Relaxed surfaces of Zr36O37 (Amm2)

Miller indices refer to the conventional cell with roughly a = 9.6 Å, b = 18.4 Å, c = 10.6 Å. A slab's termination, or an adsorbate's site, needn't be the most stable one. Unless it was free, the lattice is the bulk crystal's, which may come from another functional.

A (100) slab (74 O and 72 Zr atoms), relaxed in r2SCAN with the first 81 atoms held:
146
Lattice="10.593 0 0 5.2917 9.1766 0 0 0 34.1786" pbc="T T F"
Zr 2.649 1.532 12.287
Zr 7.94 1.53 12.286
Zr 5.296 3.057 12.291
Zr 10.593 3.063 12.286
Zr 5.296 6.111 12.288
Zr 10.591 6.116 12.291
Zr 7.945 7.642 12.288
Zr 13.234 7.648 12.287
O 2.174 0.037 13.859
Zr 5.301 0 13.886
Zr 10.576 0.029 13.863
O 4.232 1.86 13.886
O 9.51 1.875 13.867
O 1.575 2.729 13.888
O 6.87 2.716 13.886
Zr 2.644 4.585 13.886
O 4.792 4.583 13.907
Zr 7.955 4.566 13.881
O 10.1 4.582 13.886
O 6.9 6.392 13.854
O 12.16 6.44 13.886
O 9.52 7.315 13.907
O 14.767 7.312 13.859
O 12.734 9.175 13.888
Zr 2.664 1.534 15.488
Zr 7.95 1.523 15.488
Zr 5.304 3.029 15.488
Zr 10.594 3.05 15.488
Zr 5.272 6.063 15.488
Zr 10.611 6.095 15.488
Zr 7.999 7.638 15.488
Zr 13.225 7.635 15.488
O 5.954 8.03 15.488
O 2.174 0.037 17.116
Zr 5.301 0 17.089
Zr 10.576 0.029 17.112
O 4.232 1.86 17.089
O 9.51 1.875 17.108
O 1.575 2.729 17.087
O 6.87 2.716 17.089
Zr 2.644 4.585 17.089
O 4.792 4.583 17.068
Zr 7.955 4.566 17.094
O 10.1 4.582 17.089
O 6.9 6.392 17.121
O 12.16 6.44 17.089
O 9.52 7.315 17.068
O 14.767 7.312 17.116
O 12.734 9.175 17.087
Zr 2.649 1.532 18.688
Zr 7.94 1.53 18.689
Zr 5.296 3.057 18.684
Zr 10.593 3.063 18.689
Zr 5.296 6.111 18.687
Zr 10.591 6.116 18.684
Zr 7.945 7.642 18.687
Zr 13.234 7.648 18.688
Zr 5.293 -0.001 20.282
O 7.44 -0.001 20.282
Zr 10.589 0.007 20.282
O 4.223 1.86 20.282
O 9.513 1.87 20.282
O 1.576 2.731 20.282
O 6.867 2.725 20.282
Zr 2.648 4.591 20.282
O 4.794 4.588 20.282
Zr 7.947 4.581 20.282
O 10.094 4.589 20.282
O 6.873 6.439 20.282
O 12.164 6.448 20.282
O 4.223 7.317 20.282
O 9.515 7.315 20.282
O 7.436 9.173 20.282
Zr 2.649 1.532 21.876
Zr 7.94 1.53 21.875
Zr 5.296 3.057 21.88
Zr 10.593 3.063 21.875
Zr 5.296 6.111 21.877
Zr 10.591 6.116 21.88
Zr 7.945 7.642 21.877
Zr 13.234 7.648 21.876
O 2.08 0.052 7.743
O 9.581 1.751 7.7
O 6.855 2.815 7.74
Zr 7.944 4.585 7.728
O 10.022 4.644 7.74
O 6.93 6.341 7.704
O 14.8 7.401 7.743
Zr 5.295 9.171 7.726
Zr 2.606 1.487 9.093
Zr 7.969 1.542 9.079
Zr 10.568 3.043 9.079
Zr 5.351 3.076 9.091
Zr 5.32 6.13 9.085
Zr 10.546 6.078 9.091
Zr 7.917 7.63 9.085
Zr 13.295 7.662 9.093
Zr 5.277 0.031 10.679
O 7.426 0.005 10.697
O 9.529 1.842 10.676
O 4.21 1.882 10.709
O 6.88 2.716 10.706
O 12.171 2.746 10.697
O 4.777 4.592 10.699
O 10.095 4.573 10.706
Zr 13.222 4.621 10.679
O 6.884 6.42 10.694
O 12.151 6.469 10.709
O 4.233 7.307 10.712
O 9.52 7.332 10.699
Zr 5.3 9.162 10.747
O 7.44 9.16 10.712
Zr 7.956 4.565 10.753
O 9.497 1.898 23.432
O 1.583 2.714 23.445
Zr 2.651 4.563 23.406
Zr 10.607 9.159 23.406
O 12.743 9.161 23.445
Zr 10.556 0.063 23.453
O 4.228 1.827 23.466
O 6.871 2.737 23.467
O 4.79 4.562 23.458
Zr 7.935 4.601 23.503
O 10.081 4.592 23.467
O 12.19 6.427 23.466
O 6.859 6.464 23.47
O 4.248 7.348 23.492
O 9.54 7.306 23.458
O 7.397 9.167 23.492
Zr 7.921 1.483 25.066
Zr 2.674 1.553 25.08
Zr 5.258 3.02 25.079
Zr 10.643 3.056 25.066
Zr 5.268 6.047 25.121
Zr 10.642 6.131 25.079
Zr 8.015 7.634 25.121
Zr 13.204 7.636 25.08
O 6.291 7.447 26.043
O 7.396 0.047 26.422
O 12.149 2.794 26.422
Zr 2.641 4.572 26.439
O 4.704 4.581 26.43
O 9.566 7.39 26.43
Zr 10.605 9.173 26.439
O 4.288 1.741 26.473
O 12.235 6.332 26.473

A (001) slab (74 O and 72 Zr atoms), relaxed in r2SCAN with the first 73 atoms held:
146
Lattice="9.5891 0 0 0 18.3449 0 0 0 24.0602" pbc="T T F"
Zr 3.199 1.53 10.19
Zr 6.39 1.53 10.19
Zr 0 1.574 10.22
Zr 1.602 4.59 10.185
Zr 4.795 4.583 10.182
Zr 7.987 4.59 10.185
Zr 0 7.645 10.192
Zr 3.202 7.64 10.181
Zr 6.387 7.64 10.181
Zr 0 10.699 10.192
Zr 3.202 10.705 10.181
Zr 6.387 10.705 10.181
Zr 1.602 13.755 10.185
Zr 4.795 13.762 10.182
Zr 7.987 13.755 10.185
Zr 0 16.771 10.22
Zr 3.199 16.815 10.19
Zr 6.39 16.815 10.19
O 1.633 0 10.75
O 4.795 0 10.695
O 7.956 0 10.75
O 1.621 9.172 10.667
O 4.795 9.172 10.674
O 7.968 9.172 10.667
O 1.58 2.73 11.261
O 4.795 2.726 11.258
O 8.009 2.73 11.261
O 1.599 6.444 11.258
O 4.795 6.442 11.256
O 7.99 6.444 11.258
O 1.599 11.901 11.258
O 4.795 11.903 11.256
O 7.99 11.901 11.258
O 1.58 15.615 11.261
O 4.795 15.619 11.258
O 8.009 15.615 11.261
Zr 4.795 0 12.842
Zr 3.196 3.057 12.835
Zr 6.393 3.057 12.835
Zr 0 6.099 12.837
Zr 3.201 6.112 12.831
Zr 6.388 6.112 12.831
Zr 1.624 9.172 12.799
Zr 4.795 9.172 12.825
Zr 7.965 9.172 12.799
Zr 0 12.246 12.837
Zr 3.201 12.233 12.831
Zr 6.388 12.233 12.831
Zr 3.196 15.288 12.835
Zr 6.393 15.288 12.835
Zr 1.607 0 12.859
Zr 7.982 0 12.859
Zr 0 3.064 12.863
Zr 0 15.281 12.863
O 1.602 4.578 13.339
O 4.795 4.585 13.334
O 7.987 4.578 13.339
O 1.602 13.767 13.339
O 4.795 13.759 13.334
O 7.987 13.767 13.339
O 1.602 1.865 13.918
O 4.795 1.863 13.908
O 7.988 1.865 13.918
O 1.629 7.272 13.889
O 4.795 7.317 13.908
O 7.961 7.272 13.889
O 4.795 11.028 13.908
O 1.629 11.073 13.889
O 7.961 11.073 13.889
O 1.602 16.48 13.918
O 4.795 16.481 13.908
O 7.988 16.48 13.918
O 0 9.172 14.157
O 1.612 4.601 7.427
O 7.977 4.601 7.427
O 1.612 13.743 7.427
O 7.977 13.743 7.427
Zr 1.655 0 7.476
Zr 4.795 0 7.526
Zr 7.934 0 7.476
O 4.795 4.589 7.491
Zr 1.603 9.172 7.517
Zr 4.795 9.172 7.51
Zr 7.986 9.172 7.517
O 4.795 13.756 7.491
Zr 0 3.115 7.639
Zr 3.196 3.064 7.628
Zr 6.393 3.064 7.628
Zr 0 6.118 7.634
Zr 3.193 6.12 7.631
Zr 6.396 6.12 7.631
Zr 0 12.227 7.634
Zr 3.193 12.225 7.631
Zr 6.396 12.225 7.631
Zr 0 15.23 7.639
Zr 3.196 15.281 7.628
Zr 6.393 15.281 7.628
O 1.625 1.887 8.627
O 7.964 1.887 8.627
O 4.795 7.344 8.644
O 1.599 7.351 8.648
O 7.99 7.351 8.648
O 1.599 10.994 8.648
O 4.795 11.001 8.644
O 7.99 10.994 8.648
O 1.625 16.458 8.627
O 7.964 16.458 8.627
O 4.795 1.826 8.651
O 4.795 16.519 8.651
O 0 0 8.805
Zr 3.198 1.573 15.544
Zr 6.391 1.573 15.544
Zr 1.601 4.58 15.475
Zr 4.795 4.59 15.477
Zr 7.989 4.58 15.475
Zr 3.2 7.611 15.541
Zr 6.389 7.611 15.541
Zr 3.2 10.734 15.541
Zr 6.389 10.734 15.541
Zr 1.601 13.765 15.475
Zr 4.795 13.755 15.477
Zr 7.989 13.765 15.475
Zr 3.198 16.772 15.544
Zr 6.391 16.772 15.544
Zr 0 1.569 15.55
Zr 0 7.564 15.58
Zr 0 10.781 15.58
Zr 0 16.776 15.55
O 1.599 0 16.012
O 4.795 0 16.009
O 7.991 0 16.012
O 4.795 9.172 15.997
O 1.713 9.172 16.104
O 7.876 9.172 16.104
O 1.6 2.748 16.411
O 4.795 2.749 16.407
O 7.989 2.748 16.411
O 1.575 6.427 16.407
O 4.795 6.432 16.408
O 8.014 6.427 16.407
O 1.575 11.918 16.407
O 4.795 11.913 16.408
O 8.014 11.918 16.407
O 1.6 15.597 16.411
O 4.795 15.596 16.407
O 7.989 15.597 16.411

A (010) slab (74 O and 72 Zr atoms), relaxed in r2SCAN with the first 73 atoms held:
146
Lattice="9.5891 0 0 0 10.5978 0 0 0 31.8178" pbc="T T F"
Zr 0 0.031 12.081
Zr 3.196 0.002 12.088
Zr 6.393 0.002 12.088
Zr 0 5.303 12.072
Zr 3.201 5.297 12.085
Zr 6.388 5.297 12.085
O 1.599 3.724 12.417
O 4.795 3.722 12.415
O 7.99 3.724 12.417
O 1.58 9.026 12.415
O 4.795 9.024 12.419
O 8.009 9.026 12.415
O 1.629 6.355 13.245
O 7.961 6.355 13.245
O 1.602 1.085 13.28
O 4.795 1.075 13.282
O 7.988 1.085 13.28
O 4.795 6.374 13.29
Zr 3.202 2.647 13.613
Zr 6.387 2.647 13.613
Zr 0 2.658 13.618
Zr 0 7.985 13.571
Zr 3.199 7.956 13.616
Zr 6.39 7.956 13.616
Zr 1.607 0.026 15.145
Zr 4.795 0.009 15.145
Zr 7.982 0.026 15.145
O 1.621 3.133 15.145
O 4.795 3.14 15.145
O 7.968 3.133 15.145
Zr 1.624 5.265 15.145
Zr 4.795 5.291 15.145
Zr 7.965 5.265 15.145
O 0 6.623 15.145
O 1.633 8.515 15.145
O 4.795 8.46 15.145
O 7.956 8.515 15.145
Zr 3.202 2.647 16.678
Zr 6.387 2.647 16.678
Zr 0 2.658 16.672
Zr 0 7.985 16.72
Zr 3.199 7.956 16.675
Zr 6.39 7.956 16.675
O 1.602 1.085 17.01
O 4.795 1.075 17.009
O 7.988 1.085 17.01
O 1.629 6.355 17.046
O 4.795 6.374 17.001
O 7.961 6.355 17.046
O 1.599 3.724 17.874
O 4.795 3.722 17.876
O 7.99 3.724 17.874
O 1.58 9.026 17.875
O 4.795 9.024 17.872
O 8.009 9.026 17.875
Zr 0 0.031 18.21
Zr 3.196 0.002 18.203
Zr 6.393 0.002 18.203
Zr 0 5.303 18.219
Zr 3.201 5.297 18.205
Zr 6.388 5.297 18.205
O 1.602 0.506 19.723
O 4.795 0.501 19.731
O 7.987 0.506 19.723
Zr 4.795 2.648 19.735
Zr 1.602 2.652 19.728
Zr 7.987 2.652 19.728
O 1.602 5.805 19.74
O 4.795 5.8 19.732
O 7.987 5.805 19.74
Zr 4.795 7.947 19.728
Zr 1.602 7.951 19.735
Zr 7.987 7.951 19.735
Zr 0 2.564 7.667
Zr 3.197 2.565 7.665
Zr 6.392 2.565 7.665
Zr 0 7.869 7.669
Zr 3.198 7.867 7.666
Zr 6.391 7.867 7.666
O 1.601 1.126 7.84
O 4.795 1.125 7.842
O 7.989 1.126 7.84
O 1.6 6.428 7.838
O 4.795 6.425 7.839
O 7.989 6.428 7.838
O 1.6 3.739 8.633
O 4.795 3.738 8.635
O 7.989 3.739 8.633
O 1.601 9.04 8.637
O 4.795 9.039 8.639
O 7.989 9.04 8.637
Zr 0 0.006 9.037
Zr 3.197 0.006 9.038
Zr 6.392 0.006 9.038
Zr 0 5.303 9.03
Zr 3.198 5.303 9.033
Zr 6.391 5.303 9.033
O 1.602 5.804 10.545
O 7.987 5.804 10.545
Zr 1.599 7.952 10.549
Zr 7.99 7.952 10.549
O 1.601 0.512 10.555
O 4.795 0.504 10.556
O 7.988 0.512 10.555
Zr 1.601 2.658 10.552
Zr 4.795 2.652 10.55
Zr 7.989 2.658 10.552
O 4.795 5.807 10.553
Zr 4.795 7.954 10.555
Zr 0 5.308 21.234
Zr 3.196 5.283 21.247
Zr 6.394 5.283 21.247
Zr 0 0.005 21.252
Zr 3.198 10.595 21.26
Zr 6.392 10.595 21.26
O 1.572 3.717 21.563
O 4.795 3.718 21.576
O 8.017 3.717 21.563
O 1.601 9.035 21.574
O 4.795 9.024 21.558
O 7.988 9.035 21.574
O 1.595 6.366 22.444
O 7.994 6.366 22.444
O 1.551 1.065 22.532
O 4.795 1.065 22.479
O 8.038 1.065 22.532
O 4.795 6.356 22.454
Zr 0 7.947 22.832
Zr 3.209 7.944 22.823
Zr 6.381 7.944 22.823
Zr 0 2.743 22.858
Zr 3.188 2.668 22.873
Zr 6.401 2.668 22.873
O 4.795 3.226 24.206
O 1.581 3.308 24.187
O 8.008 3.308 24.187
Zr 4.795 5.236 24.236
Zr 1.602 5.303 24.249
Zr 7.987 5.303 24.249
O 1.62 8.446 24.2
O 7.969 8.446 24.2
O 4.795 8.49 24.204
Zr 4.795 10.478 24.237
Zr 1.584 10.457 24.256
Zr 8.005 10.457 24.256
O 0 0.678 25.142
